Relaxed crystal structures

Fe2Ni2N (P4/mmm), relaxed in r2SCAN:
{"group": "P4/mmm", "cell": {"a": 3.767, "c": 3.701}, "sites": [["Ni", "1a", 0, 0, 0], ["Ni", "1c", 0.5, 0.5, 0], ["Fe", "2e", 0, 0.5, 0.5], ["N", "1d", 0.5, 0.5, 0.5]]}

Fe2CoPd2 (I4/mmm), relaxed in r2SCAN:
{"group": "I4/mmm", "cell": {"a": 2.88, "c": 15.87}, "sites": [["Co", "2a", 0, 0, 0], ["Fe", "4e", 0, 0, 0.4116], ["Pd", "4e", 0, 0, 0.1873]]}

Fe2RhAu2 (I4/mmm), relaxed in r2SCAN:
{"group": "I4/mmm", "cell": {"a": 2.865, "c": 18.225}, "sites": [["Rh", "2a", 0, 0, 0], ["Fe", "4e", 0, 0, 0.411], ["Au", "4e", 0, 0, 0.1896]]}

Fe2Pd2Pt (P4/m), relaxed in r2SCAN:
{"group": "P4/m", "cell": {"a": 6.101, "c": 3.788}, "sites": [["Pt", "1a", 0, 0, 0], ["Pt", "1d", 0.5, 0.5, 0.5], ["Fe", "4j", 0.1995, 0.3988, 0], ["Pd", "4k", 0.3035, 0.103, 0.5]]}
